Relaxed structures: Fm-3m NiSi2(110) on P42/mnm TiO2(100)

2 cells of NiSi2(110) on 3 of TiO2(100), with [001] along [01-1]; the film is strained by +4.5% and −4.7% in the plane and +0.4% along its normal. The learned potential PET-MAD placed the film on the substrate, for up to three pairs of terminations. DFT then relaxed up to 6 Å on each side of the interface, with the rest of the substrate held and the rest of the film rigid, and the same atoms of each slab alone.

The strained slab of Fm-3m NiSi2(110) alone (14 Ni and 28 Si atoms), relaxed in r2SCAN+rVV10:
42
Lattice="2.9574 4.5875 0 -5.9148 4.5875 0 0 0 25.6" pbc="T T F"
Si -0.663 1.178 7.064
Si -3.619 3.472 7.064
Ni -1.315 3.543 7.148
Si 0.989 3.611 7.065
Ni -4.273 5.836 7.148
Si -1.969 5.906 7.065
Si -2.002 2.369 8.937
Si -4.96 4.663 8.937
Si -0.627 4.716 8.936
Si -3.584 7.009 8.936
Ni 1.643 4.689 9.104
Ni -1.315 6.983 9.104
Si -0.625 1.281 10.908
Ni -1.314 3.543 10.892
Si 0.955 3.51 10.909
Si -3.582 3.575 10.908
Ni -4.271 5.837 10.892
Si -2.003 5.804 10.909
Si -2.001 2.376 12.804
Si -4.958 4.67 12.804
Si -0.626 4.71 12.804
Ni 1.643 4.691 12.804
Si -3.584 7.004 12.804
Ni -1.314 6.985 12.804
Si -0.621 1.288 14.684
Ni -1.314 3.544 14.699
Si 0.951 3.502 14.684
Si -3.578 3.581 14.684
Ni -4.271 5.838 14.699
Si -2.007 5.795 14.684
Ni 1.643 4.69 16.481
Ni -1.315 6.983 16.481
Si -2.003 2.361 16.643
Si -4.96 4.655 16.643
Si -0.625 4.722 16.645
Si -3.583 7.016 16.645
Ni -1.317 3.54 18.429
Ni -4.274 5.834 18.429
Si -0.661 1.175 18.537
Si -3.618 3.468 18.537
Si 0.987 3.607 18.533
Si -1.971 5.901 18.533
